Relaxed point defects in HgZn3S4 (I-42m)

Each is one defect in a periodic cell, named by the atoms that it adds and removes. Nearby atoms may have rearranged, and its site needn't be the most stable one. Unless it was free, the lattice is the bulk crystal's, which may come from another functional.

P in place of one S atom (Hg6PS23Zn18, charge +1), loosely relaxed in r2SCAN+rVV10:
48
Lattice="2.7504 -8.2511 -5.4766 2.7504 8.2511 -5.4766 8.2511 -2.7504 5.4766" pbc="T T T"
Zn 5.522 -2.704 -8.262
S 4.133 -4.134 -7.087
S 6.771 -1.219 -6.971
S 4.245 1.283 -6.943
Zn 5.271 -5.707 -5.96
Hg 8.484 -2.477 -5.748
Zn 5.496 0.013 -5.466
Hg 2.773 2.744 -5.486
Hg 8.283 2.775 -5.413
Zn 11.067 0.003 -5.298
Zn 5.502 5.573 -5.341
S 12.334 -4.137 -4.061
S 4.238 -1.366 -4.1
S 6.794 1.267 -4.023
S 4.205 4.231 -4.011
S 6.257 -4.741 -3.871
S 9.706 -1.309 -3.947
P 4.667 -6.317 -3.843
Zn 2.775 -0.047 -2.881
Zn 5.526 2.769 -2.791
Zn 5.574 -8.132 -2.707
Zn 8.169 -5.61 -2.697
Zn 5.395 -2.832 -2.698
Zn 11.018 -2.781 -2.7
Zn 8.211 0.002 -2.695
Zn 11 2.751 -2.669
Zn 2.856 -5.454 -2.644
S 4.08 1.397 -1.612
S 9.486 -4.08 -1.523
S 6.936 -1.546 -1.511
S 6.99 4.022 -1.458
S 9.535 -9.435 -1.433
S 1.552 -1.452 -1.441
S 9.513 1.467 -1.42
S 7.031 -7.022 -1.262
S 4 -3.971 -1.259
Zn 8.25 -2.783 -0.055
Hg 5.479 -0.054 -0.058
Hg 10.918 -5.543 -0.01
Zn 8.266 2.766 0.033
S 9.514 -1.484 1.398
S 6.894 1.494 1.383
S 7.025 -4.011 1.495
S 4.068 -1.42 1.536
S 9.576 -6.954 1.58
Zn 8.214 0.03 2.61
Zn 5.552 -2.735 2.741
Hg 8.171 -2.818 5.22

P in place of one S atom (Hg6PS23Zn18, charge +3), loosely relaxed in r2SCAN+rVV10:
48
Lattice="2.7504 -8.2511 -5.4766 2.7504 8.2511 -5.4766 8.2511 -2.7504 5.4766" pbc="T T T"
Zn 5.35 -2.817 -8.399
P 6.287 0.72 -8.321
Zn 8.78 -0.232 -7.865
Zn 5.219 3.332 -7.889
S 4.448 1.203 -7.272
S 6.666 -1.129 -7.233
S 4.159 -4.216 -6.985
Zn 5.775 -5.24 -5.836
Zn 5.494 0.011 -5.412
Hg 2.927 -8.119 -5.183
Hg 8.482 -3.039 -5.239
S 12.158 -4.316 -4.178
S 4.171 -1.248 -4.084
S 9.722 -1.25 -4.097
S 6.792 1.293 -4.089
S 4.235 4.227 -4.086
S 6.685 -4.286 -4.019
Zn 10.944 -2.843 -2.908
Zn 8.298 -5.541 -2.786
Zn 5.475 -2.664 -2.811
Zn 2.705 0.005 -2.764
Zn 8.223 -0.025 -2.811
Zn 5.471 2.71 -2.819
S 9.533 1.464 -1.597
S 6.919 4.022 -1.553
S 9.505 -3.993 -1.533
S 6.963 -1.459 -1.535
S 4.061 1.414 -1.511
S 4.116 -3.89 -1.369
S 1.432 -1.351 -1.384
S 9.641 -9.6 -1.343
S 7.1 -6.883 -1.324
Zn 8.174 2.661 -0.152
Hg 10.99 -5.41 -0.104
Zn 8.223 -2.73 -0.089
Zn 8.386 -8.262 0.026
Zn 2.73 -2.632 0.013
Hg 5.559 -0.017 -0.034
Hg 5.523 -5.451 0.063
Hg 10.703 0.259 0.186
S 9.513 -6.808 1.426
S 6.99 -3.957 1.422
S 9.515 -1.496 1.394
S 6.972 1.429 1.415
S 4.12 -1.482 1.463
Zn 8.198 -0.073 2.718
Zn 8.242 -5.339 2.756
Zn 5.601 -2.746 2.794

P in place of one S atom (Hg6PS23Zn18, charge +2, atomic moments summing to 0.7 μB), relaxed in r2SCAN+rVV10:
48
Lattice="2.7504 -8.2511 -5.4766 2.7504 8.2511 -5.4766 8.2511 -2.7504 5.4766" pbc="T T T"
P 6.673 0.795 -8.686
Zn 5.321 -2.661 -8.376
Zn 5.435 2.749 -7.952
S 6.588 -0.876 -7.327
S 4.161 -4.124 -6.979
S 3.982 1.349 -6.844
Zn 5.759 -5.214 -5.857
Zn 5.373 0.097 -5.503
Hg 8.237 2.796 -5.424
Hg 2.969 -8.15 -5.335
Hg 8.468 -2.979 -5.254
S 12.132 -4.161 -4.162
S 4.214 -1.272 -4.068
S 9.675 -1.226 -4.064
S 6.738 1.291 -4.089
S 6.691 -4.292 -4.022
S 4.169 4.306 -4.016
Zn 5.445 -2.723 -2.761
Zn 10.946 -2.732 -2.77
Zn 2.703 -0.021 -2.798
Zn 8.188 0.026 -2.778
Zn 5.431 2.74 -2.837
Zn 6.101 -8.243 -2.707
Zn 8.307 -5.504 -2.739
S 9.523 -4.013 -1.47
S 6.973 -1.5 -1.523
S 4.037 1.411 -1.505
S 9.478 1.497 -1.531
S 6.892 4.035 -1.548
S 9.632 -9.584 -1.389
S 4.046 -3.999 -1.409
S 1.459 -1.447 -1.45
S 7.139 -6.889 -1.3
Hg 5.59 -0.008 -0.064
Zn 8.183 2.738 -0.098
Hg 10.917 -5.465 0.042
Zn 2.726 -2.71 0.006
Zn 8.236 -2.743 -0.03
Zn 8.385 -8.302 0.056
Hg 10.824 0.163 0.103
S 7.029 -4.052 1.447
S 4.178 -1.541 1.414
S 9.489 -1.471 1.444
S 6.962 1.467 1.423
S 9.623 -7.033 1.529
Zn 8.289 -5.516 2.746
Zn 8.229 -0.009 2.728
Zn 5.626 -2.793 2.788

P in place of one S atom (Hg12PS47Zn36, charge -1), relaxed in r2SCAN+rVV10:
96
Lattice="-8.2511 -8.2511 -5.4766 8.2511 -8.2511 -5.4766 5.5007 -5.5007 10.9531" pbc="T T T"
Hg 0.133 -16.366 -10.781
P 1.543 -14.966 -9.444
Zn 0.031 -13.769 -8.231
S 1.296 -17.796 -6.908
S -4.221 -12.263 -6.924
S 1.265 -12.242 -6.905
Zn 0.006 -16.504 -5.486
Hg 2.742 -13.758 -5.524
Hg -2.753 -13.742 -5.48
Zn -5.508 -10.975 -5.477
Zn 0.003 -10.972 -5.457
Zn 5.508 -10.992 -5.476
Hg -2.804 -8.24 -5.466
Hg 2.775 -8.246 -5.47
S 4.231 -17.783 -4.015
S 1.286 -15.222 -4.029
S -1.266 -12.282 -4.018
S 4.219 -12.287 -4.031
S -4.206 -9.744 -4.002
S 1.292 -9.701 -4.007
S 6.781 -9.724 -4.042
S -1.278 -6.782 -4.029
S 4.236 -6.779 -4.012
Zn -5.502 -8.221 -2.754
Zn 2.762 -16.492 -2.74
Zn 0.019 -13.749 -2.739
Zn 5.502 -13.744 -2.735
Zn -2.726 -11 -2.731
Zn 2.766 -10.998 -2.74
Zn 8.252 -10.971 -2.741
Zn 5.534 -8.258 -2.741
Zn 0.01 -8.232 -2.73
Zn -2.75 -5.493 -2.741
Zn 2.768 -5.49 -2.737
S 1.487 -17.972 -1.451
S 6.98 -12.467 -1.457
S 4.037 -9.521 -1.451
S -1.464 -4.022 -1.456
S -1.452 -15.023 -1.443
S 4.044 -15.036 -1.439
S -4.017 -12.46 -1.44
S 1.487 -12.469 -1.447
S -1.447 -9.526 -1.439
S -3.984 -6.979 -1.428
S 1.482 -6.952 -1.443
S 6.96 -6.963 -1.429
Zn 2.774 -19.266 0
Hg 5.503 -16.559 0.011
Hg 0.017 -16.508 0.014
Zn 2.761 -13.757 0.005
Zn 8.249 -13.754 -0.003
Zn -2.733 -13.737 0.005
Hg 0.012 -11.011 0.019
Hg 5.514 -10.994 -0.009
Hg 10.998 -11.003 0.022
Zn -2.723 -8.249 0.022
Zn 2.768 -8.235 0
Hg 0.009 -5.467 0.005
S 6.97 -15.041 1.443
S 4.048 -12.47 1.446
S 1.489 -9.516 1.447
S 4.006 -17.967 1.475
S 1.464 -15.014 1.462
S -1.472 -12.461 1.467
S 9.525 -12.482 1.46
S 6.979 -9.527 1.457
S -1.45 -6.952 1.457
S 4.038 -6.962 1.468
S 1.482 -4.012 1.465
Zn 2.755 -16.48 2.744
Zn 8.255 -16.507 2.74
Zn 5.509 -13.76 2.735
Zn 11.021 -13.741 2.747
Zn 2.77 -10.993 2.729
Zn 8.261 -10.996 2.744
Zn 0.018 -8.234 2.736
Zn 5.518 -8.24 2.744
Zn 2.762 -5.482 2.746
Zn -0.024 -13.756 2.768
Zn -2.772 -11.013 2.774
S 4.217 -15.199 4.042
S 9.728 -15.216 4.02
S 1.294 -12.262 3.993
S 6.787 -12.286 4.025
S 12.288 -12.31 4.044
S -1.263 -9.707 3.995
S 4.236 -9.716 4.022
S 1.298 -6.772 4.029
Zn -0.017 -11.017 5.477
Zn 5.507 -11.008 5.474
Hg 2.773 -8.239 5.49
S 1.304 -9.695 6.919
S 6.784 -9.725 6.93
S 4.244 -6.765 6.93
Zn 5.518 -8.234 8.226
S 6.947 -6.961 9.519
